Relaxed structures from a DFT study of interstitial H in amorphous In-Zn oxide (In:Zn = 1:2)

They can include metastable forms and reference structures, such as a clean host or a free molecule. Learned potentials proposed many of the starting structures, and made any amorphous part.

A periodic cell (HIn24O84Zn48, charge +1), relaxed in r2SCAN:
157
Lattice="12.443 0 0 0 12.443 0 0 0 12.443" pbc="T T T"
In 1.516 10.979 0.028
O 8.795 6.025 0.098
O 1.51 6.57 0.146
O 11.554 11.468 0.051
O 8.903 9.608 0.269
O 3.742 10.84 0.27
Zn 7.675 1.85 0.517
In 3.723 6.177 0.535
In 4.332 0.421 0.649
In 11.043 9.489 0.665
O 2.05 0.435 0.866
Zn 0.672 1.809 0.919
O 4.173 8.235 1.019
O 4.794 2.371 1.191
O 8.528 0.109 1.316
O 11.149 1.939 1.258
Zn 6.101 7.693 1.34
O 5.764 5.734 1.533
O 11.247 7.536 1.513
O 0.76 9.644 1.507
O 6.488 10.554 1.508
O 0.699 3.808 1.602
Zn 3.221 3.347 1.731
In 7.851 5.154 1.892
In 0.978 7.554 1.919
In 10.578 12.413 1.882
O 7.594 3.009 2.112
In 4.449 10.077 2.139
In 8.31 9.624 2.333
Zn 11.327 3.597 2.36
O 3.247 5.221 2.438
O 7.767 7.641 2.38
O 10.353 10.295 2.599
Zn 7.023 12.052 2.636
O 9.806 4.829 2.738
Zn 2.213 0.478 2.826
Zn 5.757 2.631 2.857
O 4.045 12.095 2.889
O 0.239 12.405 2.997
Zn 10.628 6.564 3.057
O 2.431 2.34 3.227
Zn 1.474 4.725 3.175
O 0.073 6.109 3.335
Zn 0.658 10.502 3.285
O 2.323 7.648 3.529
Zn 8.337 1.853 3.621
In 5.002 5.551 3.576
O 6.474 1.021 3.736
O 5.158 8.976 3.703
O 9.911 0.635 3.929
O 7.138 5.391 4.011
O 7.78 10.757 4.031
O 11.42 3.153 4.292
Zn 7.941 7.13 4.316
H 3.063 11.166 4.327
O 4.977 3.578 4.432
Zn 10.564 9.401 4.419
O 2.471 10.403 4.401
O 0.003 9.187 4.542
In 11.935 1.102 4.615
Zn 9.573 4.09 4.561
O 9.903 7.518 4.568
Zn 4.901 0.351 4.689
In 0.792 7.245 4.934
In 3.61 8.419 4.989
O 1.813 4.771 5.126
Zn 6.31 9.802 5.058
In 2.906 2.822 5.182
O 8.226 2.9 5.245
Zn 8.985 11.807 5.156
O 4.61 6.466 5.452
Zn 6.62 4.02 5.614
O 7.29 8.242 5.727
O 0.087 11.837 5.845
O 0.863 2.125 5.913
O 5.558 11.408 5.886
O 3.615 1.008 6.039
In 12.329 4.157 5.994
Zn 1.172 10.166 5.995
O 9.97 10.325 6.021
O 10.213 4.817 6.215
Zn 10.469 6.745 6.324
O 1.879 8.365 6.401
Zn 3.298 5.447 6.456
O 12.401 6.289 6.598
Zn 6.173 7.017 6.738
O 4.655 8.997 6.694
Zn 8.611 9.143 6.821
O 8.579 0.12 6.965
Zn 8.06 1.97 6.959
O 3.193 3.658 7.154
O 7.221 5.303 7.157
Zn 11.126 11.355 7.185
In 1.297 0.542 7.261
O 6.247 2.717 7.333
Zn 6.779 11.957 7.29
In 4.209 10.879 7.48
O 2.112 11.049 7.649
Zn 9.059 4.486 7.731
O 9.614 7.724 7.707
In 4.359 1.998 7.939
Zn 1.29 7.2 7.858
O 7.538 10.263 8.036
O 12.226 3.674 8.094
O 3.087 6.461 8.122
O 11.815 0.422 8.241
O 9.124 2.65 8.448
Zn 4.197 8.016 8.352
O 5.25 0.072 8.473
Zn 11.064 2.175 8.547
Zn 1.73 3.447 8.536
Zn 6.288 4.202 8.638
O 2.352 1.61 8.722
O 6.127 7.552 8.728
Zn 8.911 11.341 8.806
Zn 8.147 6.712 8.857
O 10.761 10.512 9.055
O 0.035 7.313 9.303
O 3.936 9.693 9.343
O 9.76 5.41 9.371
In 11.831 5.254 9.472
In 10.574 8.446 9.473
Zn 2.072 10.393 9.537
O 4.59 3.704 9.588
Zn 6.872 9.24 9.555
Zn 3.402 5.344 9.729
O 1.485 4.841 9.906
O 7.133 5.248 10.016
O 8.566 8.249 10.091
Zn 8.88 1.686 10.199
O 10.875 1.648 10.439
In 11.455 12.105 10.396
Zn 5.42 12.345 10.405
O 1.142 11.839 10.528
O 8.801 12.205 10.485
Zn 2.005 1.187 10.629
Zn 5.92 6.569 10.578
O 6.106 10.533 10.809
O 4.031 6.773 10.936
Zn 8.706 4.737 11.004
O 3.922 1.06 11.073
Zn 0.842 7.762 11.114
O 1.984 9.289 11.172
Zn 4.358 2.941 11.368
O 11.312 8.171 11.445
In 4.36 9.14 11.435
O 0.86 2.417 11.532
O 11.467 4.788 11.599
O 8.75 2.929 11.707
O 6.325 7.993 11.843
Zn 10.837 2.826 11.945
In 1.14 4.44 12.014
Zn 8.278 7.873 11.964
O 6.364 0.587 12.117
In 7.648 11.291 12.106
O 3.239 4.204 12.308
Zn 10.752 6.411 12.442

A periodic cell (HIn24O84Zn48, charge +1), relaxed in HSE06:
157
Lattice="12.443 0 0 0 12.443 0 0 0 12.443" pbc="T T T"
In 1.532 10.968 0.031
O 11.541 11.463 0.045
O 8.795 6.022 0.114
O 1.507 6.573 0.155
O 8.902 9.62 0.262
O 3.748 10.84 0.271
Zn 7.683 1.846 0.517
In 3.718 6.184 0.541
In 4.32 0.424 0.645
In 11.035 9.494 0.655
O 2.048 0.415 0.874
Zn 0.674 1.8 0.92
O 4.185 8.237 1.006
O 4.769 2.357 1.207
O 8.535 0.104 1.315
O 11.154 1.932 1.266
Zn 6.11 7.68 1.325
O 5.774 5.733 1.544
O 11.248 7.548 1.504
O 0.752 9.645 1.49
O 6.497 10.551 1.506
O 0.717 3.809 1.61
Zn 3.213 3.357 1.741
In 7.854 5.143 1.906
In 0.966 7.564 1.909
In 10.576 12.413 1.884
O 7.593 3.012 2.11
In 4.473 10.076 2.12
In 8.315 9.637 2.316
Zn 11.345 3.587 2.376
O 3.263 5.236 2.44
O 7.77 7.669 2.377
O 10.347 10.301 2.585
Zn 7.036 12.049 2.634
O 9.81 4.827 2.743
Zn 2.225 0.48 2.83
Zn 5.757 2.617 2.855
O 4.046 12.069 2.896
Zn 10.627 6.567 3.045
O 0.237 12.415 3.004
O 2.443 2.333 3.24
Zn 1.486 4.762 3.179
O 0.077 6.132 3.328
Zn 0.658 10.503 3.268
O 2.297 7.662 3.522
Zn 8.331 1.854 3.626
In 5.016 5.542 3.577
O 6.478 1.014 3.735
O 5.128 8.992 3.702
O 9.918 0.635 3.931
O 7.144 5.406 4.004
O 7.786 10.746 4.022
H 3.082 11.136 4.238
O 11.429 3.144 4.306
Zn 7.944 7.151 4.303
O 4.986 3.586 4.428
Zn 10.553 9.412 4.42
O 2.46 10.411 4.38
O 12.433 9.215 4.541
In 11.94 1.099 4.617
Zn 9.588 4.091 4.573
O 9.91 7.521 4.563
Zn 4.908 0.338 4.695
In 0.765 7.29 4.917
In 3.596 8.414 4.978
Zn 6.302 9.799 5.045
O 1.808 4.745 5.128
In 2.897 2.819 5.185
O 8.234 2.903 5.246
Zn 8.979 11.807 5.159
O 4.602 6.467 5.436
Zn 6.626 4.012 5.616
O 7.288 8.245 5.727
O 0.855 2.115 5.922
O 5.555 11.398 5.899
O 0.082 11.851 5.859
O 3.632 1.03 6.034
In 12.335 4.158 5.995
Zn 1.192 10.191 5.98
O 9.964 10.33 6.029
O 10.232 4.816 6.222
Zn 10.471 6.745 6.321
Zn 3.288 5.448 6.447
O 1.864 8.375 6.384
O 12.409 6.296 6.559
Zn 6.18 7.007 6.727
O 4.621 9 6.682
Zn 8.611 9.138 6.83
O 8.558 0.115 6.968
Zn 8.064 1.97 6.963
O 3.197 3.656 7.148
O 7.229 5.296 7.164
Zn 11.129 11.352 7.193
In 1.289 0.547 7.27
O 6.246 2.707 7.348
Zn 6.77 11.935 7.308
In 4.205 10.872 7.479
O 2.123 11.068 7.648
Zn 9.08 4.478 7.738
O 9.627 7.724 7.714
Zn 1.272 7.197 7.836
In 4.356 1.995 7.921
O 12.229 3.686 8.095
O 3.07 6.465 8.114
O 7.543 10.254 8.052
O 11.829 0.413 8.259
Zn 4.194 8.016 8.34
O 9.143 2.641 8.442
O 5.23 0.066 8.475
Zn 1.737 3.452 8.53
Zn 11.08 2.17 8.563
Zn 6.279 4.201 8.642
O 2.355 1.611 8.715
O 6.118 7.545 8.719
Zn 8.91 11.339 8.819
Zn 8.151 6.7 8.864
O 10.757 10.514 9.076
O 0.023 7.303 9.299
O 3.937 9.688 9.346
O 9.773 5.402 9.379
In 11.835 5.249 9.489
In 10.57 8.444 9.475
Zn 2.087 10.405 9.541
O 4.577 3.714 9.584
Zn 6.872 9.229 9.563
Zn 3.386 5.361 9.733
O 1.478 4.833 9.919
O 7.133 5.245 10.018
O 8.573 8.235 10.089
Zn 8.883 1.683 10.195
O 10.874 1.615 10.448
In 11.48 12.094 10.4
Zn 5.415 12.34 10.41
O 1.15 11.834 10.545
O 8.726 12.216 10.478
Zn 2.007 1.187 10.625
Zn 5.92 6.572 10.572
O 6.097 10.524 10.82
O 4.034 6.77 10.95
Zn 8.7 4.738 11.015
O 3.921 1.068 11.082
Zn 0.84 7.768 11.113
O 1.988 9.291 11.174
Zn 4.34 2.953 11.361
O 11.308 8.179 11.439
In 4.364 9.139 11.435
O 0.868 2.42 11.542
O 11.479 4.785 11.604
O 8.757 2.924 11.703
O 6.329 7.993 11.833
Zn 10.839 2.809 11.945
In 1.143 4.435 12.024
Zn 8.28 7.877 11.965
O 6.347 0.576 12.146
In 7.633 11.296 12.107
O 3.237 4.218 12.317
Zn 10.75 6.412 12.439

A periodic cell (HIn24O84Zn48, net moment 1 μB), relaxed in r2SCAN:
157
Lattice="12.443 0 0 0 12.443 0 0 0 12.443" pbc="T T T"
Zn 10.76 6.386 0.017
O 11.543 11.486 0
O 8.805 6.003 0.114
O 1.5 6.511 0.177
O 8.921 9.591 0.237
O 3.739 10.788 0.283
Zn 7.693 1.835 0.544
In 3.733 6.152 0.581
In 11.04 9.506 0.618
In 4.368 0.395 0.66
O 2.145 0.289 1.091
O 4.091 8.226 1.066
Zn 0.696 1.618 1.212
O 4.825 2.386 1.185
O 11.087 1.98 1.29
O 8.448 0.084 1.353
O 0.724 9.63 1.375
O 11.246 7.549 1.503
Zn 6.05 7.834 1.464
O 6.484 10.401 1.481
O 5.768 5.809 1.585
O 0.756 3.732 1.738
Zn 3.2 3.254 1.803
In 10.486 0.007 1.89
In 7.849 5.188 1.92
In 0.989 7.597 1.896
O 7.606 3.032 2.127
In 8.313 9.653 2.315
In 4.143 10.058 2.3
Zn 11.314 3.605 2.37
O 7.803 7.645 2.405
O 3.274 5.157 2.488
O 10.342 10.308 2.568
Zn 6.758 11.969 2.674
O 4.578 12.128 2.744
O 0.02 0.086 2.834
O 9.818 4.868 2.764
Zn 5.78 2.566 2.871
Zn 2.557 0.19 3.089
Zn 10.635 6.604 3.054
Zn 0.574 10.648 3.065
Zn 1.486 4.807 3.203
O 2.552 2.1 3.277
O 0.099 6.174 3.336
O 2.374 7.705 3.51
In 5.037 5.501 3.6
Zn 8.352 1.879 3.659
O 5.161 8.934 3.714
O 2.446 10.803 3.811
O 6.571 1.043 3.853
O 9.889 0.671 3.987
O 7.763 10.754 4.038
O 7.163 5.402 4.058
O 11.436 3.199 4.315
Zn 7.98 7.147 4.33
O 0.039 9.288 4.377
Zn 10.59 9.45 4.385
O 5.009 3.547 4.456
In 11.955 1.139 4.573
Zn 9.601 4.128 4.59
O 9.95 7.556 4.588
Zn 4.976 0.363 4.777
In 0.778 7.388 4.887
In 3.716 8.275 5.041
Zn 6.34 9.785 5.042
O 1.842 4.756 5.137
In 2.935 2.821 5.184
Zn 8.962 11.82 5.154
O 8.263 2.954 5.297
O 4.639 6.377 5.513
Zn 1.423 10.345 5.6
Zn 6.639 4.032 5.655
O 7.312 8.232 5.752
O 0.158 11.867 5.763
O 0.885 2.146 5.908
O 5.575 11.355 5.925
In 12.368 4.207 5.999
O 9.996 10.336 6.006
O 3.668 1.036 6.078
O 10.275 4.867 6.24
Zn 10.525 6.791 6.34
O 1.944 8.512 6.262
Zn 3.233 5.463 6.524
O 0.036 6.416 6.572
Zn 6.198 7.04 6.806
O 4.704 8.906 6.764
Zn 8.65 9.144 6.824
O 8.577 0.113 6.982
Zn 8.062 1.963 6.968
Zn 11.226 11.305 7.132
In 1.358 0.548 7.22
O 3.202 3.659 7.181
O 7.263 5.322 7.231
Zn 6.797 11.936 7.323
O 6.26 2.736 7.372
In 4.272 10.818 7.536
O 2.208 11.084 7.534
Zn 9.106 4.472 7.736
O 9.629 7.716 7.73
Zn 1.237 7.496 7.855
In 4.372 2.002 7.983
O 12.243 3.668 8.079
O 7.567 10.238 8.053
O 11.866 0.382 8.192
O 2.958 6.513 8.153
O 9.167 2.63 8.432
O 5.279 0.071 8.494
Zn 11.09 2.128 8.48
Zn 1.74 3.425 8.529
Zn 4.188 7.972 8.458
H 0.997 9.126 8.57
O 2.355 1.596 8.749
Zn 6.295 4.201 8.692
O 6.113 7.524 8.8
Zn 8.949 11.341 8.796
Zn 8.157 6.657 8.894
O 10.775 10.487 9.03
O 0.009 7.18 9.346
O 9.773 5.361 9.412
O 3.909 9.686 9.38
Zn 1.96 10.228 9.406
In 11.845 5.162 9.54
In 10.578 8.42 9.491
O 4.582 3.704 9.63
Zn 6.907 9.215 9.574
Zn 3.34 5.343 9.763
O 1.484 4.698 10.001
O 7.135 5.218 10.088
O 8.566 8.192 10.117
Zn 8.922 1.656 10.192
O 10.935 1.629 10.383
In 11.5 12.074 10.365
Zn 5.431 12.35 10.42
O 1.198 11.787 10.467
O 8.801 12.186 10.485
Zn 1.987 1.18 10.655
Zn 5.928 6.541 10.656
O 6.112 10.514 10.8
Zn 8.725 4.683 11.046
O 4.027 6.739 10.961
O 3.906 1.054 11.101
Zn 0.842 7.686 11.129
O 1.954 9.234 11.141
Zn 4.375 2.934 11.43
O 11.318 8.136 11.442
In 4.404 9.152 11.491
O 8.78 2.869 11.705
O 11.492 4.732 11.664
O 0.858 2.254 11.771
O 6.299 7.976 11.917
Zn 10.919 2.723 11.95
Zn 8.254 7.849 12.004
O 6.369 0.578 12.1
In 1.141 4.316 12.121
In 7.628 11.266 12.134
O 3.236 4.176 12.374
In 1.563 10.994 12.421

A periodic cell (HIn24O84Zn48, net moment 1 μB), relaxed in HSE06:
157
Lattice="12.443 0 0 0 12.443 0 0 0 12.443" pbc="T T T"
Zn 10.755 6.389 0.007
O 8.802 6.005 0.13
O 1.508 6.525 0.169
O 8.95 9.603 0.223
O 3.701 10.775 0.313
Zn 7.722 1.833 0.543
In 3.749 6.167 0.578
In 11.048 9.499 0.604
In 4.361 0.372 0.67
O 2.121 0.295 1.072
O 4.084 8.237 1.065
Zn 0.697 1.645 1.178
O 4.788 2.369 1.184
O 8.492 0.096 1.332
O 11.108 1.98 1.281
O 0.724 9.625 1.379
O 6.539 10.403 1.444
O 11.257 7.551 1.492
Zn 6.045 7.885 1.488
O 5.779 5.839 1.595
O 0.773 3.753 1.727
Zn 3.188 3.275 1.801
In 10.498 0.017 1.896
In 7.851 5.19 1.927
In 0.991 7.594 1.877
O 7.595 3.043 2.117
In 8.34 9.681 2.293
In 3.97 10.028 2.349
Zn 11.331 3.599 2.376
O 7.808 7.69 2.406
O 3.286 5.184 2.483
O 10.361 10.312 2.56
Zn 6.704 11.926 2.668
O 4.543 12.085 2.736
O 9.823 4.865 2.764
O 0.007 0.089 2.851
Zn 5.772 2.557 2.853
Zn 10.649 6.6 3.043
Zn 2.518 0.208 3.061
Zn 0.521 10.639 3.066
Zn 1.501 4.822 3.209
O 2.551 2.112 3.281
O 0.124 6.2 3.325
O 2.359 7.779 3.497
In 5.053 5.489 3.588
Zn 8.326 1.858 3.65
O 5.098 8.967 3.716
O 6.547 1.02 3.819
O 2.399 10.817 3.789
O 9.89 0.673 3.992
O 7.171 5.414 4.043
O 7.764 10.746 4.026
O 11.447 3.19 4.318
Zn 7.984 7.166 4.315
O 5.014 3.551 4.443
O 0.015 9.313 4.417
Zn 10.566 9.447 4.394
In 11.95 1.135 4.583
Zn 9.607 4.117 4.592
O 9.958 7.548 4.58
Zn 4.967 0.336 4.773
In 0.769 7.429 4.865
Zn 6.328 9.783 5.011
O 1.85 4.722 5.137
In 3.712 8.246 5.066
In 2.926 2.804 5.185
Zn 8.949 11.821 5.152
O 8.258 2.944 5.281
O 4.644 6.367 5.489
Zn 1.417 10.343 5.605
Zn 6.642 4.024 5.652
O 7.305 8.24 5.743
O 0.162 11.876 5.774
O 0.875 2.131 5.917
O 5.555 11.333 5.935
In 12.372 4.197 5.992
O 9.981 10.345 6.012
O 3.671 1.039 6.069
O 10.282 4.854 6.239
Zn 10.522 6.778 6.336
O 1.936 8.5 6.269
Zn 3.268 5.429 6.51
O 0.037 6.392 6.508
Zn 6.211 7.043 6.808
O 4.685 8.886 6.782
Zn 8.643 9.139 6.831
O 8.546 0.111 6.98
Zn 8.066 1.967 6.966
Zn 11.231 11.302 7.129
In 1.356 0.541 7.229
O 3.21 3.637 7.176
O 7.262 5.312 7.234
Zn 6.779 11.911 7.331
O 6.256 2.721 7.382
In 4.267 10.792 7.546
O 2.211 11.078 7.544
Zn 9.119 4.469 7.741
O 9.638 7.717 7.729
Zn 1.269 7.365 7.806
In 4.372 1.987 7.971
O 12.247 3.687 8.078
O 3.003 6.478 8.147
O 7.573 10.233 8.068
O 11.874 0.377 8.195
O 9.182 2.624 8.424
O 5.257 0.055 8.497
Zn 11.109 2.131 8.492
Zn 1.743 3.425 8.526
Zn 4.198 7.963 8.491
O 2.358 1.595 8.739
Zn 6.291 4.19 8.7
O 6.128 7.521 8.802
H 0.989 9.089 8.757
Zn 8.951 11.352 8.793
Zn 8.157 6.649 8.907
O 10.777 10.488 9.038
O 0.011 7.21 9.3
O 9.788 5.363 9.411
O 3.931 9.682 9.409
Zn 2.005 10.29 9.442
In 11.853 5.182 9.537
In 10.567 8.424 9.488
O 4.585 3.678 9.64
Zn 6.915 9.215 9.586
Zn 3.359 5.322 9.785
O 1.481 4.719 9.99
O 7.136 5.214 10.092
O 8.572 8.183 10.123
Zn 8.931 1.658 10.189
O 10.939 1.6 10.385
In 11.522 12.066 10.355
Zn 5.439 12.353 10.428
O 1.202 11.82 10.481
O 8.751 12.196 10.472
Zn 2.002 1.195 10.657
Zn 5.942 6.554 10.665
O 6.12 10.52 10.817
O 4.042 6.73 10.967
O 3.91 1.041 11.122
Zn 8.724 4.69 11.052
Zn 0.836 7.696 11.116
O 1.916 9.262 11.136
O 11.312 8.127 11.425
Zn 4.384 2.923 11.457
In 4.443 9.186 11.525
O 11.511 4.745 11.648
O 0.866 2.295 11.749
O 8.8 2.873 11.699
Zn 10.939 2.725 11.934
O 6.3 7.989 11.927
Zn 8.254 7.863 12.017
O 6.361 0.575 12.13
In 1.154 4.342 12.113
In 7.64 11.282 12.14
O 3.242 4.202 12.366
In 1.532 11.001 12.422
O 11.566 11.463 12.422

A periodic cell (HIn24O84Zn48, charge -1), relaxed in r2SCAN:
157
Lattice="12.443 0 0 0 12.443 0 0 0 12.443" pbc="T T T"
Zn 10.779 6.402 0.003
O 11.479 11.515 0.004
O 8.82 6.006 0.109
O 1.491 6.482 0.195
O 8.906 9.593 0.245
O 3.787 10.795 0.306
Zn 7.679 1.829 0.544
In 3.716 6.144 0.592
In 11.031 9.526 0.622
In 4.373 0.404 0.67
O 2.155 0.274 1.091
O 4.114 8.211 1.075
Zn 0.679 1.583 1.215
O 4.84 2.39 1.197
O 11.062 1.989 1.29
O 8.426 0.083 1.359
Zn 6.062 7.818 1.437
O 0.695 9.656 1.389
O 11.241 7.557 1.501
O 6.484 10.394 1.498
O 5.776 5.795 1.581
O 0.755 3.716 1.745
Zn 3.204 3.244 1.807
In 10.47 0.009 1.88
In 7.859 5.193 1.915
In 0.986 7.618 1.885
O 7.618 3.038 2.124
In 8.31 9.646 2.328
In 4.188 10.06 2.302
Zn 11.314 3.607 2.37
O 7.806 7.635 2.399
O 3.284 5.143 2.495
O 10.332 10.312 2.579
Zn 6.776 11.977 2.687
O 0.011 0.112 2.813
O 9.824 4.876 2.765
O 4.608 12.14 2.758
Zn 5.793 2.569 2.879
Zn 2.586 0.193 3.091
Zn 10.645 6.612 3.055
Zn 0.578 10.675 3.076
Zn 1.485 4.826 3.19
O 2.563 2.098 3.278
O 0.103 6.187 3.339
O 2.384 7.705 3.474
In 5.048 5.507 3.6
Zn 8.367 1.895 3.66
O 5.187 8.932 3.721
O 2.459 10.81 3.783
O 6.595 1.057 3.866
O 9.884 0.674 3.986
O 7.764 10.751 4.049
O 7.176 5.404 4.057
O 11.434 3.209 4.319
Zn 7.993 7.148 4.329
O 0.054 9.308 4.39
Zn 10.606 9.462 4.397
O 5.024 3.557 4.456
In 11.949 1.15 4.568
Zn 9.604 4.145 4.592
O 9.959 7.566 4.585
Zn 4.998 0.378 4.783
In 0.804 7.404 4.885
In 3.73 8.272 5.025
O 1.846 4.77 5.13
Zn 6.344 9.781 5.074
In 2.945 2.848 5.178
Zn 8.967 11.819 5.16
O 8.271 2.967 5.303
O 4.64 6.368 5.513
Zn 1.461 10.364 5.604
Zn 6.643 4.042 5.661
O 0.119 11.886 5.734
O 7.338 8.227 5.756
O 0.897 2.162 5.896
O 5.583 11.367 5.929
In 12.373 4.225 6.002
O 9.999 10.337 6.02
O 3.708 1.09 6.062
O 10.277 4.881 6.242
O 2 8.502 6.227
Zn 10.546 6.807 6.339
Zn 3.208 5.49 6.536
O 0.043 6.433 6.566
O 4.763 8.899 6.742
Zn 6.205 7.053 6.808
Zn 8.66 9.146 6.843
O 8.568 0.111 6.982
Zn 8.058 1.958 6.963
Zn 11.246 11.297 7.145
In 1.374 0.55 7.187
O 3.195 3.678 7.188
O 7.263 5.326 7.229
Zn 6.791 11.934 7.343
O 6.265 2.742 7.376
O 2.249 11.121 7.36
In 4.266 10.808 7.528
Zn 9.106 4.468 7.731
O 9.648 7.718 7.736
Zn 1.227 7.574 7.887
In 4.372 2.008 7.978
O 12.236 3.653 8.075
O 7.552 10.227 8.059
O 11.903 0.375 8.205
O 2.943 6.53 8.168
O 9.17 2.622 8.423
Zn 4.197 7.973 8.423
O 5.271 0.074 8.499
Zn 11.088 2.105 8.482
Zn 1.734 3.407 8.526
H 0.808 9.22 8.519
O 2.357 1.583 8.746
Zn 6.297 4.207 8.693
O 6.117 7.517 8.809
Zn 8.929 11.334 8.815
Zn 8.177 6.659 8.907
O 10.735 10.511 9.051
O 3.856 9.673 9.338
O 9.761 5.338 9.412
O 12.434 7.119 9.385
Zn 1.885 10.108 9.399
In 11.839 5.137 9.549
In 10.627 8.423 9.486
O 4.583 3.704 9.624
Zn 6.906 9.205 9.593
Zn 3.321 5.343 9.755
O 1.487 4.655 10.013
O 7.136 5.215 10.091
O 8.594 8.2 10.113
Zn 8.888 1.649 10.181
O 10.9 1.598 10.383
In 11.538 12.064 10.367
Zn 5.419 12.339 10.421
O 1.209 11.731 10.481
O 8.664 12.203 10.47
Zn 1.982 1.145 10.649
Zn 5.921 6.531 10.655
O 6.067 10.493 10.801
Zn 8.727 4.679 11.048
O 4.025 6.706 10.976
O 3.898 1.053 11.106
Zn 0.867 7.689 11.122
O 2.055 9.178 11.25
Zn 4.358 2.934 11.416
O 11.343 8.176 11.452
In 4.341 9.125 11.479
O 8.761 2.862 11.7
O 11.482 4.715 11.675
O 0.841 2.218 11.77
Zn 10.895 2.706 11.945
O 6.307 7.972 11.898
Zn 8.263 7.849 11.995
O 6.348 0.571 12.113
In 1.131 4.287 12.126
In 7.589 11.25 12.141
O 3.226 4.155 12.388
In 1.627 10.948 12.429

A periodic cell (HIn24O84Zn48, charge -1), relaxed in HSE06:
157
Lattice="12.443 0 0 0 12.443 0 0 0 12.443" pbc="T T T"
Zn 10.779 6.402 0
O 8.821 6.003 0.125
O 1.488 6.492 0.204
O 8.9 9.603 0.242
O 3.791 10.792 0.318
Zn 7.696 1.825 0.541
In 3.709 6.155 0.596
In 11.02 9.529 0.616
In 4.369 0.407 0.672
O 2.147 0.266 1.077
O 4.123 8.214 1.074
Zn 0.673 1.579 1.197
O 4.813 2.39 1.199
O 11.066 1.985 1.288
O 8.437 0.08 1.356
Zn 6.066 7.811 1.431
O 0.685 9.657 1.372
O 11.244 7.565 1.494
O 6.489 10.395 1.496
O 5.785 5.795 1.592
O 0.767 3.727 1.741
Zn 3.192 3.259 1.811
In 10.468 0.009 1.879
In 7.862 5.187 1.927
In 0.976 7.626 1.88
O 7.616 3.044 2.118
In 8.308 9.66 2.317
In 4.191 10.067 2.303
Zn 11.327 3.597 2.378
O 7.809 7.66 2.4
O 3.293 5.162 2.495
O 10.322 10.313 2.569
Zn 6.777 11.976 2.683
O 4.606 12.139 2.748
O 12.441 0.115 2.814
O 9.826 4.874 2.77
Zn 5.791 2.566 2.867
Zn 10.647 6.613 3.047
Zn 2.589 0.2 3.072
Zn 0.575 10.677 3.061
Zn 1.492 4.85 3.192
O 2.564 2.103 3.286
O 0.108 6.207 3.336
O 2.363 7.722 3.468
In 5.056 5.497 3.597
Zn 8.359 1.893 3.661
O 5.156 8.95 3.73
O 2.451 10.819 3.762
O 6.591 1.057 3.856
O 9.886 0.674 3.986
O 7.763 10.746 4.042
O 7.176 5.417 4.051
O 11.445 3.199 4.327
Zn 7.996 7.163 4.321
O 5.027 3.562 4.447
O 0.045 9.327 4.389
Zn 10.597 9.467 4.396
In 11.948 1.144 4.566
Zn 9.621 4.143 4.601
O 9.965 7.565 4.583
Zn 5.016 0.374 4.795
In 0.79 7.437 4.872
In 3.721 8.259 5.023
O 1.841 4.742 5.131
Zn 6.336 9.78 5.069
In 2.938 2.84 5.179
Zn 8.959 11.819 5.163
O 8.277 2.969 5.3
O 4.632 6.366 5.496
Zn 1.472 10.381 5.588
Zn 6.648 4.036 5.659
O 0.113 11.899 5.739
O 7.339 8.231 5.756
O 0.892 2.149 5.901
O 5.58 11.359 5.944
In 12.38 4.217 6.003
O 9.997 10.342 6.025
O 3.725 1.108 6.056
O 10.301 4.876 6.245
O 1.996 8.508 6.208
Zn 10.553 6.804 6.338
Zn 3.209 5.48 6.53
O 0.055 6.437 6.537
O 4.745 8.899 6.735
Zn 6.212 7.052 6.803
Zn 8.665 9.14 6.85
O 8.545 0.108 6.982
Zn 8.061 1.96 6.963
Zn 11.254 11.294 7.147
In 1.366 0.552 7.191
O 3.196 3.669 7.183
O 7.273 5.322 7.236
O 2.259 11.141 7.337
O 6.263 2.734 7.384
Zn 6.783 11.91 7.367
In 4.258 10.801 7.526
Zn 9.126 4.46 7.733
O 9.668 7.722 7.742
Zn 1.224 7.555 7.872
In 4.371 2.003 7.967
O 12.239 3.66 8.079
O 7.563 10.216 8.075
O 11.92 0.364 8.219
O 2.946 6.528 8.161
O 9.187 2.613 8.415
Zn 4.198 7.976 8.419
O 5.253 0.067 8.502
Zn 11.102 2.098 8.499
Zn 1.739 3.405 8.527
H 0.808 9.226 8.525
O 2.359 1.579 8.74
Zn 6.292 4.204 8.695
O 6.114 7.511 8.804
Zn 8.931 11.334 8.831
Zn 8.183 6.647 8.916
O 10.732 10.515 9.078
O 3.861 9.676 9.337
O 9.774 5.329 9.414
O 12.425 7.12 9.383
Zn 1.9 10.104 9.414
In 10.625 8.423 9.491
O 4.577 3.702 9.624
In 11.847 5.142 9.552
Zn 6.908 9.195 9.601
Zn 3.317 5.349 9.764
O 1.484 4.657 10.015
O 7.137 5.211 10.095
O 8.603 8.187 10.115
Zn 8.883 1.646 10.176
O 10.888 1.552 10.389
In 11.569 12.048 10.372
O 8.546 12.221 10.447
Zn 5.425 12.334 10.427
O 1.217 11.721 10.507
Zn 1.994 1.138 10.651
Zn 5.922 6.535 10.652
O 6.055 10.48 10.816
O 4.03 6.701 10.988
O 3.903 1.055 11.118
Zn 8.725 4.682 11.056
Zn 0.866 7.697 11.125
O 2.074 9.174 11.259
Zn 4.35 2.941 11.422
O 11.34 8.185 11.449
In 4.352 9.127 11.491
O 8.773 2.86 11.694
O 11.495 4.717 11.667
O 0.842 2.228 11.759
Zn 10.903 2.692 11.935
O 6.31 7.971 11.894
Zn 8.264 7.853 11.998
O 6.333 0.562 12.146
In 1.134 4.29 12.126
In 7.572 11.252 12.147
O 3.22 4.176 12.387
In 1.652 10.93 12.437
O 11.444 11.507 12.439
